Relaxed structures from a DFT study of the Σ17 (223)[1-10] symmetric tilt grain boundary in diamond-cubic Si

They can include metastable forms and reference structures, such as a clean host or a free molecule. Learned potentials proposed many of the starting structures, and made any amorphous part.

One form of the boundary (Si176), relaxed in r2SCAN:
176
Lattice="7.6993 0 0 0 15.8726 0 0 0 29.4882" pbc="T T T"
Si 0 13.768 0.259
Si 3.85 13.769 0.256
Si 1.907 10.529 0.525
Si 5.792 10.529 0.525
Si 0 0.245 0.621
Si 3.85 0.24 0.61
Si 1.924 12.816 1.201
Si 5.775 12.816 1.201
Si 0 7.255 1.29
Si 3.85 7.249 1.382
Si 3.85 9.609 1.49
Si 0 9.593 1.587
Si 1.922 4.03 2.115
Si 5.777 4.03 2.115
Si 1.906 6.349 2.38
Si 5.793 6.349 2.38
Si 0 0.737 2.895
Si 3.85 0.719 2.884
Si 0 3.101 3.118
Si 3.85 3.075 3.091
Si 1.924 13.302 3.53
Si 5.775 13.302 3.53
Si 3.85 10.085 3.79
Si 1.921 15.66 3.846
Si 5.778 15.66 3.846
Si 0 10.05 3.954
Si 0 12.339 4.505
Si 3.85 12.355 4.508
Si 1.925 6.797 4.693
Si 5.774 6.797 4.693
Si 1.988 9.123 4.842
Si 5.712 9.123 4.842
Si 3.85 3.54 5.39
Si 0 3.617 5.419
Si 3.85 5.872 5.727
Si 0 5.968 5.798
Si 1.902 0.26 6.137
Si 5.798 0.26 6.137
Si 1.91 2.667 6.412
Si 5.789 2.667 6.412
Si 0 12.657 6.866
Si 3.85 12.829 6.868
Si 2.621 9.578 7.047
Si 5.078 9.578 7.047
Si 0 15.058 7.067
Si 3.85 15.178 7.056
Si 1.985 11.715 7.812
Si 5.715 11.715 7.812
Si 3.85 6.403 8.071
Si 0 6.65 8.139
Si 2.036 7.825 8.512
Si 5.663 7.825 8.512
Si 1.901 3.383 8.693
Si 5.798 3.383 8.693
Si 3.85 0.034 9.266
Si 0 15.82 9.268
Si 3.85 4.501 9.445
Si 0 4.629 9.422
Si 1.895 1.29 9.652
Si 5.804 1.29 9.652
Si 1.993 11.225 10.158
Si 5.707 11.225 10.158
Si 2.615 8.938 10.511
Si 5.085 8.938 10.511
Si 0 14.351 11.125
Si 0 11.992 11.17
Si 3.85 12.173 11.215
Si 3.85 14.483 11.155
Si 1.904 1.539 11.93
Si 5.796 1.539 11.93
Si 0 4.838 11.874
Si 3.85 4.792 11.893
Si 1.901 15.132 12.263
Si 5.799 15.132 12.263
Si 0 2.614 12.705
Si 3.85 2.563 12.696
Si 1.981 8.187 12.693
Si 5.718 8.187 12.693
Si 1.927 5.808 12.876
Si 5.772 5.808 12.876
Si 0 11.448 13.482
Si 3.85 11.466 13.496
Si 0 9.091 13.672
Si 3.85 9.109 13.819
Si 1.922 14.628 14.481
Si 5.778 14.628 14.481
Si 1.921 12.3 14.571
Si 5.778 12.3 14.571
Si 0 2.104 15.003
Si 3.85 2.104 15
Si 1.907 5.343 15.269
Si 5.792 5.343 15.269
Si 0 15.627 15.365
Si 3.85 15.632 15.354
Si 1.924 3.057 15.945
Si 5.775 3.057 15.945
Si 0 8.618 16.034
Si 3.85 8.624 16.126
Si 3.85 6.264 16.234
Si 0 6.279 16.331
Si 1.922 11.843 16.859
Si 5.777 11.843 16.859
Si 1.906 9.524 17.124
Si 5.793 9.524 17.124
Si 0 15.135 17.639
Si 3.85 15.153 17.628
Si 3.85 12.798 17.835
Si 0 12.772 17.862
Si 1.924 2.571 18.275
Si 5.775 2.571 18.275
Si 3.85 5.787 18.535
Si 1.921 0.213 18.59
Si 5.778 0.213 18.59
Si 0 5.822 18.698
Si 0 3.533 19.249
Si 3.85 3.518 19.252
Si 1.925 9.076 19.437
Si 5.774 9.076 19.437
Si 1.988 6.75 19.587
Si 5.712 6.75 19.587
Si 3.85 12.333 20.134
Si 0 12.255 20.163
Si 0 9.905 20.543
Si 3.85 10.001 20.471
Si 1.902 15.613 20.881
Si 5.798 15.613 20.881
Si 1.91 13.205 21.156
Si 5.789 13.205 21.156
Si 3.85 3.043 21.612
Si 0 3.216 21.61
Si 3.85 0.695 21.8
Si 0 0.815 21.812
Si 2.621 6.295 21.791
Si 5.078 6.295 21.791
Si 1.985 4.158 22.556
Si 5.715 4.158 22.556
Si 3.85 9.47 22.815
Si 0 9.222 22.883
Si 2.036 8.047 23.256
Si 5.663 8.047 23.256
Si 1.901 12.49 23.437
Si 5.798 12.49 23.437
Si 0 0.052 24.012
Si 3.85 15.838 24.01
Si 0 11.243 24.166
Si 3.85 11.372 24.189
Si 1.895 14.583 24.397
Si 5.804 14.583 24.397
Si 1.993 4.647 24.903
Si 5.707 4.647 24.903
Si 2.615 6.934 25.255
Si 5.085 6.934 25.255
Si 3.85 1.39 25.899
Si 0 1.522 25.869
Si 0 3.881 25.914
Si 3.85 3.699 25.96
Si 0 11.035 26.618
Si 3.85 11.08 26.638
Si 1.904 14.334 26.674
Si 5.796 14.334 26.674
Si 1.901 0.741 27.007
Si 5.799 0.741 27.007
Si 1.981 7.686 27.437
Si 5.718 7.686 27.437
Si 0 13.259 27.449
Si 3.85 13.309 27.44
Si 1.927 10.065 27.62
Si 5.772 10.065 27.62
Si 0 4.424 28.226
Si 3.85 4.406 28.24
Si 0 6.782 28.416
Si 3.85 6.764 28.563
Si 1.922 1.244 29.225
Si 5.778 1.244 29.225
Si 1.921 3.573 29.316
Si 5.778 3.573 29.316

One form of the boundary (Si192), relaxed in r2SCAN:
192
Lattice="7.6993 0 0 3.8497 15.8726 0 0 0 32.0853" pbc="T T T"
Si 6.742 15.162 0.287
Si 10.582 15.15 0.282
Si 4.811 9.579 0.615
Si 8.663 9.579 0.633
Si 4.813 11.931 0.789
Si 8.661 11.918 0.905
Si 2.886 6.291 1.324
Si 6.738 6.285 1.295
Si 2.89 8.629 1.637
Si 6.734 8.622 1.625
Si 0.946 2.963 2.103
Si 4.828 2.975 2.108
Si 4.817 5.317 2.239
Si 8.657 5.301 2.235
Si 6.739 15.659 2.599
Si 10.584 15.656 2.598
Si 2.889 2.096 3.143
Si 4.812 12.396 3.082
Si 6.735 2.088 3.174
Si 8.661 12.394 3.253
Si 4.812 14.743 3.561
Si 8.662 14.741 3.577
Si 2.894 9.065 3.966
Si 6.73 9.061 3.958
Si 2.938 11.417 4.129
Si 6.686 11.414 4.125
Si 8.659 5.744 4.501
Si 4.816 5.79 4.5
Si 4.813 8.091 4.935
Si 8.661 8.059 4.891
Si 2.907 2.609 5.518
Si 6.717 2.607 5.536
Si 2.908 4.96 5.603
Si 6.717 4.959 5.612
Si 4.813 15.389 5.843
Si 8.662 15.207 5.878
Si 3.587 12.033 6.284
Si 6.038 12.031 6.282
Si 4.81 1.66 6.583
Si 0.965 1.769 6.57
Si 6.67 14.272 6.69
Si 10.655 14.274 6.691
Si 8.661 7.553 7.192
Si 4.813 7.674 7.267
Si 2.911 6.273 7.604
Si 6.714 6.274 7.61
Si 2.896 10.766 8.131
Si 6.729 10.765 8.131
Si 8.662 9.462 8.433
Si 4.812 9.525 8.691
Si 0.962 1.947 9.048
Si 4.812 2.05 9.042
Si 6.777 14.564 8.987
Si 10.547 14.564 8.988
Si 7.449 12.424 9.593
Si 9.875 12.423 9.595
Si 4.812 15.545 9.809
Si 8.662 15.697 9.78
Si 2.878 5.42 9.854
Si 6.746 5.42 9.859
Si 2.873 3.024 10.032
Si 6.751 3.024 10.042
Si 8.662 8.728 10.724
Si 8.663 6.351 10.922
Si 4.812 8.678 10.864
Si 4.811 6.301 10.951
Si 6.792 11.891 11.734
Si 10.531 11.888 11.736
Si 2.864 9.551 11.854
Si 6.76 9.554 11.851
Si 4.811 15.2 12.116
Si 8.663 15.189 12.098
Si 2.887 2.592 12.441
Si 6.737 2.597 12.463
Si 4.811 12.879 12.522
Si 8.662 12.887 12.721
Si 2.893 0.289 13.024
Si 6.731 0.292 13.028
Si 4.81 5.843 13.29
Si 8.664 5.861 13.266
Si 0.974 3.51 13.503
Si 4.8 3.498 13.515
Si 2.873 9.08 14.123
Si 6.752 9.086 14.119
Si 2.883 6.742 14.347
Si 6.741 6.749 14.336
Si 4.811 12.4 14.829
Si 8.663 12.417 14.976
Si 4.811 10.045 15.05
Si 8.663 10.053 15.093
Si 6.735 15.678 15.339
Si 10.588 15.689 15.342
Si 6.71 13.371 15.842
Si 10.614 13.382 15.839
Si 0.984 3.041 15.862
Si 4.79 3.028 15.869
Si 0.967 0.722 16.324
Si 4.807 0.711 16.329
Si 2.886 6.294 16.676
Si 6.738 6.293 16.657
Si 6.736 3.942 16.831
Si 2.888 3.954 16.948
Si 4.811 9.588 17.337
Si 8.663 9.581 17.366
Si 8.659 7.244 17.679
Si 4.815 7.25 17.668
Si 10.603 12.91 18.145
Si 6.72 12.898 18.15
Si 2.892 10.572 18.278
Si 6.732 10.555 18.282
Si 0.965 0.217 18.641
Si 4.81 0.213 18.642
Si 6.737 3.477 19.125
Si 4.814 13.784 19.216
Si 8.66 13.777 19.185
Si 2.888 3.479 19.296
Si 2.887 1.132 19.62
Si 6.737 1.13 19.604
Si 4.819 6.812 20.001
Si 8.655 6.807 20.009
Si 4.863 4.459 20.168
Si 8.611 4.455 20.172
Si 2.89 10.128 20.544
Si 6.733 10.083 20.542
Si 2.888 7.814 20.933
Si 6.736 7.782 20.977
Si 8.641 10.912 21.646
Si 4.832 13.265 21.578
Si 8.642 13.263 21.561
Si 4.832 10.914 21.655
Si 6.736 0.483 21.886
Si 2.887 0.666 21.92
Si 5.511 3.842 22.324
Si 7.962 3.839 22.326
Si 10.584 14.104 22.613
Si 6.739 14.212 22.626
Si 0.894 1.599 22.734
Si 4.879 1.601 22.732
Si 2.888 8.32 23.235
Si 6.736 8.198 23.31
Si 8.638 9.599 23.647
Si 4.835 9.599 23.653
Si 4.82 5.108 24.173
Si 8.653 5.107 24.173
Si 2.887 6.41 24.475
Si 6.737 6.348 24.734
Si 1.002 1.309 25.031
Si 4.772 1.308 25.029
Si 6.737 13.823 25.084
Si 10.587 13.926 25.091
Si 1.674 3.45 25.637
Si 4.1 3.449 25.636
Si 2.887 0.175 25.823
Si 6.737 0.327 25.852
Si 4.803 10.453 25.902
Si 8.67 10.453 25.897
Si 4.798 12.849 26.085
Si 8.676 12.849 26.075
Si 2.887 7.145 26.767
Si 6.737 7.194 26.907
Si 2.886 9.522 26.965
Si 6.738 9.571 26.994
Si 1.017 3.984 27.779
Si 4.757 3.981 27.777
Si 4.789 6.318 27.894
Si 8.685 6.322 27.897
Si 2.886 0.683 28.141
Si 6.738 0.673 28.158
Si 4.812 13.276 28.506
Si 8.662 13.281 28.484
Si 6.738 2.993 28.565
Si 2.887 2.986 28.764
Si 4.818 15.58 29.071
Si 8.656 15.583 29.067
Si 2.885 10.012 29.309
Si 6.739 10.03 29.332
Si 10.575 12.362 29.545
Si 6.749 12.375 29.557
Si 4.797 6.786 30.162
Si 8.676 6.792 30.166
Si 4.808 9.124 30.379
Si 8.666 9.13 30.39
Si 6.738 3.473 30.871
Si 2.886 3.455 31.019
Si 2.886 5.82 31.136
Si 6.738 5.827 31.093
Si 0.961 0.183 31.385
Si 4.814 0.194 31.381
Si 0.935 2.491 31.882
Si 4.839 2.502 31.885
Si 6.759 12.844 31.912
Si 10.565 12.831 31.905

One form of the boundary (Si184), relaxed in r2SCAN:
184
Lattice="7.6993 0 0 3.8497 15.8726 0 0 0 30.9584" pbc="T T T"
Si 0.974 0.449 0.183
Si 4.8 0.451 0.192
Si 2.882 10.728 0.491
Si 6.743 10.741 0.498
Si 6.74 13.076 0.893
Si 10.584 13.057 0.874
Si 4.813 7.466 1.127
Si 8.662 7.473 1.141
Si 4.815 9.811 1.487
Si 8.659 9.814 1.502
Si 2.889 4.233 1.57
Si 6.736 4.224 1.753
Si 2.889 6.542 2.094
Si 6.735 6.546 2.102
Si 0.982 0.903 2.468
Si 4.793 0.904 2.474
Si 1.023 3.249 2.61
Si 4.752 3.25 2.614
Si 10.585 13.502 3.23
Si 6.739 13.552 3.256
Si 10.588 15.854 3.436
Si 2.887 0.026 3.559
Si 4.831 10.281 3.822
Si 8.643 10.284 3.83
Si 4.824 12.617 4.306
Si 8.65 12.619 4.313
Si 6.736 6.895 4.403
Si 2.888 7.042 4.387
Si 1.655 3.699 4.82
Si 4.118 3.7 4.822
Si 6.737 9.288 4.813
Si 2.887 9.379 4.793
Si 4.76 5.925 5.275
Si 8.714 5.925 5.272
Si 6.738 0.586 5.698
Si 2.887 0.539 5.914
Si 0.96 1.903 6.2
Si 4.814 1.903 6.199
Si 4.799 13.138 6.715
Si 8.675 13.139 6.722
Si 2.886 9.859 7.135
Si 6.738 9.885 7.132
Si 6.736 14.433 7.212
Si 10.588 14.504 7.151
Si 4.817 6.464 7.528
Si 8.656 6.463 7.526
Si 4.8 11.026 7.909
Si 8.674 11.029 7.922
Si 2.886 7.701 8.003
Si 6.737 7.729 7.997
Si 5.514 2.641 8.312
Si 7.96 2.641 8.315
Si 4.863 4.731 9.154
Si 8.611 4.731 9.152
Si 10.588 15.309 9.4
Si 6.735 15.476 9.354
Si 0.895 0.887 9.714
Si 4.879 0.886 9.708
Si 2.887 7.506 10.277
Si 6.738 7.599 10.285
Si 2.887 5.144 10.388
Si 4.804 10.848 10.362
Si 8.67 10.853 10.386
Si 6.737 5.291 10.467
Si 4.796 8.569 11.083
Si 8.678 8.572 11.086
Si 6.733 14.129 11.346
Si 2.9 11.727 11.439
Si 6.724 11.765 11.4
Si 10.59 14.057 11.402
Si 0.948 1.324 12.041
Si 4.826 1.332 12.031
Si 4.811 14.9 12.481
Si 8.663 14.907 12.461
Si 2.885 4.627 12.671
Si 6.739 4.653 12.704
Si 2.887 2.297 12.981
Si 6.736 2.32 12.997
Si 4.809 7.98 13.355
Si 8.665 7.993 13.357
Si 8.67 5.624 13.648
Si 4.803 5.611 13.651
Si 2.912 11.211 13.797
Si 6.713 11.232 13.771
Si 2.892 8.9 14.326
Si 6.732 8.912 14.307
Si 8.658 14.443 14.717
Si 8.66 12.1 14.771
Si 4.815 14.451 14.751
Si 4.814 12.116 14.898
Si 2.89 1.873 15.328
Si 6.734 1.88 15.336
Si 6.749 15.422 15.671
Si 10.575 15.424 15.662
Si 4.806 5.131 15.978
Si 8.667 5.145 15.971
Si 0.965 2.815 16.353
Si 4.809 2.797 16.372
Si 2.887 8.4 16.621
Si 6.736 8.406 16.606
Si 2.89 6.059 16.981
Si 6.734 6.062 16.966
Si 8.66 11.64 17.049
Si 4.813 11.649 17.232
Si 4.813 9.327 17.581
Si 8.66 9.33 17.573
Si 10.567 14.97 17.947
Si 6.756 14.969 17.954
Si 6.796 12.623 18.093
Si 10.526 12.623 18.089
Si 4.81 2.321 18.735
Si 0.964 2.371 18.709
Si 0.961 0.019 18.915
Si 8.662 15.846 19.038
Si 2.906 5.588 19.309
Si 6.718 5.591 19.301
Si 2.899 3.254 19.792
Si 6.725 3.256 19.785
Si 8.661 8.831 19.867
Si 4.813 8.977 19.882
Si 8.662 6.493 20.272
Si 4.812 6.584 20.293
Si 7.431 12.172 20.301
Si 9.894 12.173 20.299
Si 2.835 9.948 20.751
Si 6.789 9.948 20.754
Si 4.811 15.286 21.177
Si 8.662 15.334 21.393
Si 6.735 13.97 21.678
Si 10.589 13.969 21.679
Si 2.874 2.734 22.201
Si 6.75 2.735 22.194
Si 0.961 1.368 22.631
Si 4.811 5.988 22.612
Si 8.663 6.014 22.615
Si 4.813 1.44 22.692
Si 2.893 9.409 23.005
Si 6.732 9.408 23.008
Si 2.875 4.844 23.401
Si 6.749 4.847 23.388
Si 4.812 8.143 23.476
Si 8.663 8.172 23.483
Si 3.589 13.232 23.794
Si 6.035 13.232 23.791
Si 2.938 11.141 24.632
Si 6.686 11.142 24.633
Si 4.814 0.397 24.833
Si 0.961 0.564 24.879
Si 6.67 14.987 25.187
Si 10.654 14.986 25.193
Si 6.745 5.025 25.841
Si 4.811 8.273 25.764
Si 8.662 8.367 25.757
Si 2.879 5.019 25.865
Si 4.812 10.582 25.947
Si 8.662 10.729 25.868
Si 2.871 7.301 26.565
Si 6.753 7.304 26.563
Si 4.816 1.743 26.825
Si 0.959 1.816 26.881
Si 4.825 4.107 26.879
Si 8.649 4.146 26.919
Si 6.723 14.541 27.51
Si 10.601 14.548 27.52
Si 2.886 0.966 27.94
Si 6.738 0.972 27.961
Si 4.81 11.219 28.183
Si 8.664 11.246 28.15
Si 4.813 13.553 28.477
Si 8.662 13.575 28.461
Si 2.884 7.88 28.837
Si 6.74 7.893 28.835
Si 2.879 10.248 29.127
Si 6.746 10.261 29.131
Si 4.836 4.641 29.25
Si 8.637 4.661 29.277
Si 4.817 6.961 29.786
Si 8.657 6.972 29.806
Si 2.891 1.43 30.197
Si 6.734 1.421 30.23
Si 2.889 3.773 30.25
Si 6.735 3.757 30.377
Si 4.815 13.993 30.815
Si 8.659 13.999 30.807

The cleaved cell (Si176, net moment 2 μB), relaxed in r2SCAN with forces of up to 0.13 eV/Å left:
176
Lattice="7.6993 0 0 0 15.8726 0 0 0 42.4882" pbc="T T F"
Si 3.674 0.017 6.984
Si 0.125 0.05 6.965
Si 3.1 6.446 6.981
Si 5.738 1 7.274
Si 1.911 4.232 7.317
Si 1.92 1.63 7.57
Si 5.425 6.502 7.664
Si 5.733 3.172 7.925
Si 7.357 4.88 8.087
Si 2.037 10.821 8.449
Si 5.758 10.877 8.432
Si 3.968 4.692 8.504
Si 2.733 8.508 8.719
Si 5.14 8.59 8.864
Si 0.037 14.453 8.95
Si 3.837 14.498 8.998
Si 0.047 11.926 9.196
Si 3.88 12.053 9.235
Si 1.921 1.665 9.925
Si 5.772 1.719 9.904
Si 5.791 15.22 10.109
Si 1.921 15.197 10.179
Si 7.633 4.885 10.453
Si 3.823 4.804 10.782
Si 0.005 2.575 10.921
Si 3.835 2.488 11.011
Si 1.999 8.145 10.981
Si 5.732 8.16 11.115
Si 1.846 5.843 11.443
Si 5.778 5.84 11.52
Si 0.013 11.497 11.58
Si 3.853 11.515 11.604
Si 0.032 9.141 11.902
Si 3.84 9.176 12.069
Si 5.78 14.729 12.423
Si 1.919 14.716 12.467
Si 5.788 12.391 12.647
Si 1.924 12.383 12.666
Si 7.69 2.099 13.225
Si 3.839 2.054 13.291
Si 3.854 15.6 13.481
Si 7.691 15.631 13.462
Si 1.866 5.367 13.747
Si 5.798 5.367 13.799
Si 1.907 3.047 14.206
Si 5.771 3.042 14.213
Si 0.013 8.673 14.284
Si 3.834 8.683 14.38
Si 3.825 6.328 14.605
Si 7.695 6.354 14.762
Si 1.922 11.925 14.989
Si 5.778 11.929 14.974
Si 5.792 9.611 15.319
Si 1.903 9.612 15.351
Si 3.849 15.166 15.777
Si 7.693 15.168 15.765
Si 3.851 12.833 16.007
Si 7.696 12.822 16.021
Si 1.912 2.591 16.527
Si 5.771 2.587 16.532
Si 1.916 0.234 16.754
Si 5.775 0.232 16.761
Si 3.83 5.846 16.872
Si 7.692 5.886 17.078
Si 3.841 3.554 17.497
Si 7.692 3.571 17.505
Si 5.769 9.153 17.647
Si 1.921 9.153 17.669
Si 1.979 6.829 17.9
Si 5.696 6.828 17.884
Si 7.694 12.321 18.34
Si 3.848 12.388 18.319
Si 3.849 10.066 18.693
Si 7.691 9.98 18.76
Si 1.897 15.663 19.061
Si 5.793 15.662 19.066
Si 1.907 13.265 19.339
Si 5.785 13.266 19.342
Si 3.843 3.097 19.855
Si 7.693 3.267 19.861
Si 3.844 0.751 19.993
Si 7.695 0.868 20.009
Si 2.619 6.368 20.086
Si 5.07 6.369 20.078
Si 1.978 4.212 20.81
Si 5.709 4.213 20.806
Si 3.847 9.535 21.036
Si 7.694 9.3 21.102
Si 2.024 8.133 21.509
Si 5.667 8.13 21.507
Si 1.896 12.568 21.629
Si 5.795 12.568 21.632
Si 3.845 0.046 22.218
Si 7.695 0.128 22.223
Si 7.695 11.325 22.369
Si 3.846 11.453 22.38
Si 1.893 14.664 22.586
Si 5.798 14.665 22.586
Si 1.986 4.702 23.159
Si 5.701 4.701 23.157
Si 2.609 6.99 23.481
Si 5.079 6.988 23.48
Si 3.844 1.449 24.136
Si 7.694 1.576 24.109
Si 3.844 3.751 24.22
Si 7.693 3.928 24.172
Si 3.845 11.138 24.813
Si 7.695 11.092 24.815
Si 1.899 14.402 24.855
Si 5.79 14.403 24.855
Si 1.898 0.799 25.255
Si 5.791 0.799 25.255
Si 5.715 7.727 25.649
Si 7.694 13.328 25.614
Si 3.845 13.379 25.603
Si 1.975 7.727 25.65
Si 1.933 10.106 25.794
Si 5.756 10.106 25.793
Si 3.845 4.443 26.509
Si 7.694 4.457 26.49
Si 7.694 6.811 26.607
Si 3.845 6.801 26.765
Si 1.915 1.298 27.49
Si 5.774 1.298 27.491
Si 1.916 3.623 27.612
Si 5.773 3.623 27.612
Si 3.845 13.846 27.898
Si 7.694 13.835 27.906
Si 1.925 10.558 28.175
Si 5.765 10.558 28.174
Si 3.845 0.305 28.379
Si 7.694 0.298 28.393
Si 1.924 12.856 28.784
Si 5.765 12.856 28.784
Si 7.694 7.277 28.946
Si 3.845 7.262 29.052
Si 3.845 9.599 29.172
Si 7.694 9.606 29.156
Si 1.914 4.087 29.922
Si 5.775 4.087 29.923
Si 1.898 6.424 30.078
Si 5.791 6.424 30.079
Si 3.845 0.799 30.685
Si 7.694 0.791 30.701
Si 3.844 3.166 30.945
Si 7.694 3.156 30.959
Si 1.933 13.353 31.078
Si 5.756 13.353 31.078
Si 3.845 10.086 31.476
Si 7.694 10.072 31.473
Si 1.92 15.659 31.595
Si 5.769 15.659 31.595
Si 7.694 12.369 31.931
Si 3.845 12.358 31.982
Si 1.907 6.901 32.389
Si 5.783 6.901 32.389
Si 1.923 9.306 32.6
Si 5.766 9.306 32.6
Si 3.845 3.579 33.312
Si 7.694 3.582 33.329
Si 3.845 6.084 33.51
Si 7.694 6.082 33.543
Si 2.033 15.837 33.982
Si 5.656 15.837 33.982
Si 1.921 2.409 34.071
Si 5.768 2.409 34.071
Si 7.694 12.284 34.297
Si 3.845 12.428 34.318
Si 7.694 14.704 34.35
Si 1.968 10.977 34.595
Si 5.721 10.977 34.595
Si 1.925 8.732 35.122
Si 5.764 8.732 35.122
Si 3.845 14.786 35.212
Si 3.845 7.449 35.511
Si 7.694 7.475 35.524

The cleaved cell (Si176), relaxed in r2SCAN with forces of up to 0.11 eV/Å left:
176
Lattice="7.6993 0 0 0 15.8726 0 0 0 42.4882" pbc="T T F"
Si 3.827 6.114 6.705
Si 7.663 6.365 7.012
Si 0.001 15.348 6.993
Si 3.855 15.385 7.012
Si 1.913 0.747 7.361
Si 5.792 0.752 7.353
Si 2.011 7.166 7.618
Si 5.63 7.169 7.642
Si 1.911 2.957 7.894
Si 5.784 2.964 7.889
Si 0 4.303 8.108
Si 3.843 4.26 8.112
Si 5.729 11.166 8.132
Si 5.123 9.023 8.929
Si 2.698 8.899 9
Si 1.996 11.1 9.01
Si 0.003 14.331 9.156
Si 3.854 14.462 9.202
Si 7.582 11.963 9.393
Si 3.994 12.148 9.394
Si 1.91 1.681 9.987
Si 5.795 1.69 9.982
Si 1.899 15.206 10.247
Si 5.805 15.221 10.24
Si 3.855 4.773 10.437
Si 7.698 4.797 10.433
Si 0.002 2.545 11.048
Si 3.854 2.511 11.029
Si 1.992 8.151 11.149
Si 5.735 8.199 11.079
Si 1.927 5.791 11.342
Si 5.776 5.83 11.317
Si 0.003 11.463 11.741
Si 3.825 11.465 11.739
Si 0.009 9.115 12.023
Si 3.869 9.126 12.186
Si 1.92 14.722 12.545
Si 5.778 14.721 12.537
Si 1.916 12.386 12.772
Si 5.767 12.379 12.761
Si -0.001 2.064 13.324
Si 3.851 2.073 13.313
Si 3.851 15.618 13.55
Si 7.697 15.605 13.567
Si 1.905 5.355 13.685
Si 5.795 5.369 13.664
Si 1.924 3.053 14.244
Si 5.776 3.063 14.234
Si 0.004 8.652 14.372
Si 3.855 8.654 14.478
Si 3.852 6.294 14.601
Si 7.698 6.316 14.704
Si 1.922 11.92 15.083
Si 5.772 11.913 15.08
Si 1.909 9.599 15.413
Si 5.798 9.595 15.417
Si 3.851 15.17 15.842
Si 7.698 15.149 15.859
Si 3.85 12.836 16.091
Si 7.695 12.808 16.114
Si 1.925 2.591 16.568
Si 5.775 2.596 16.561
Si 1.922 0.234 16.819
Si 5.778 0.238 16.818
Si 3.852 5.825 16.879
Si 0.001 5.863 17.046
Si 3.851 3.547 17.545
Si 0 3.564 17.539
Si 1.927 9.14 17.725
Si 5.777 9.139 17.729
Si 1.987 6.81 17.896
Si 5.715 6.809 17.899
Si 7.696 12.303 18.424
Si 3.851 12.379 18.396
Si 0.002 9.962 18.832
Si 3.851 10.054 18.759
Si 1.903 15.655 19.123
Si 5.796 15.657 19.123
Si 1.91 13.255 19.411
Si 5.788 13.257 19.416
Si 3.85 3.088 19.902
Si 0 3.261 19.897
Si 3.849 0.741 20.052
Si 0 0.86 20.062
Si 2.621 6.358 20.095
Si 5.079 6.357 20.097
Si 1.984 4.21 20.842
Si 5.717 4.209 20.843
Si 3.85 9.526 21.098
Si 0.001 9.283 21.166
Si 2.031 8.113 21.546
Si 5.669 8.113 21.546
Si 1.902 12.548 21.701
Si 5.798 12.55 21.703
Si 3.849 0.026 22.272
Si 0 0.111 22.271
Si 0.001 11.307 22.438
Si 3.851 11.434 22.459
Si 1.896 14.646 22.65
Si 5.802 14.648 22.651
Si 1.992 4.702 23.189
Si 5.709 4.702 23.189
Si 2.614 6.988 23.53
Si 5.085 6.988 23.529
Si 0.001 1.575 24.142
Si 3.85 1.446 24.171
Si 3.851 3.751 24.243
Si 0.001 3.931 24.2
Si 0.001 11.087 24.888
Si 3.851 11.131 24.903
Si 1.902 14.39 24.924
Si 5.793 14.395 24.923
Si 1.903 0.793 25.282
Si 5.798 0.797 25.282
Si 1.978 7.735 25.705
Si 5.719 7.735 25.702
Si 7.695 13.318 25.69
Si 3.849 13.37 25.684
Si 1.932 10.11 25.886
Si 5.772 10.109 25.887
Si 0.002 4.467 26.513
Si 3.852 4.452 26.526
Si 7.696 6.824 26.668
Si 3.85 6.812 26.818
Si 1.923 1.286 27.508
Si 5.78 1.294 27.509
Si 1.925 3.61 27.602
Si 5.78 3.62 27.612
Si 3.846 13.824 27.984
Si 7.694 13.814 27.985
Si 1.917 10.565 28.284
Si 5.794 10.564 28.287
Si 3.854 0.287 28.384
Si 7.698 0.28 28.386
Si 1.921 12.857 28.904
Si 5.767 12.857 28.905
Si 7.693 7.296 29.02
Si 3.846 7.289 29.114
Si 0.009 9.625 29.34
Si 3.856 9.639 29.264
Si 1.93 4.064 29.896
Si 5.785 4.074 29.911
Si 1.902 6.389 30.088
Si 5.785 6.404 30.117
Si 3.852 0.756 30.673
Si 7.695 0.754 30.673
Si 0.011 3.109 30.883
Si 3.857 3.109 30.882
Si 1.906 13.333 31.218
Si 5.747 13.337 31.222
Si 3.834 10.105 31.588
Si 1.922 15.665 31.601
Si 5.773 15.675 31.631
Si 0.016 10.077 31.715
Si 3.819 12.403 32.203
Si 7.674 12.382 32.161
Si 1.892 6.839 32.396
Si 5.74 6.834 32.443
Si 1.976 9.152 32.691
Si 5.743 9.168 32.652
Si 3.85 3.534 33.222
Si 0.001 3.581 33.212
Si 3.804 5.875 33.324
Si 7.68 5.914 33.361
Si 1.917 0.228 33.926
Si 5.823 0.254 33.966
Si 1.908 2.57 34.097
Si 5.796 2.589 34.101
Si 7.631 12.688 34.513
Si 4.882 10.172 34.575
Si 3.961 12.909 34.586
Si 0.025 15.036 34.8
Si 3.874 15.214 34.823
Si 2.029 11.709 34.89
Si 2.63 9.525 34.952
Si 5.758 11.899 35.783
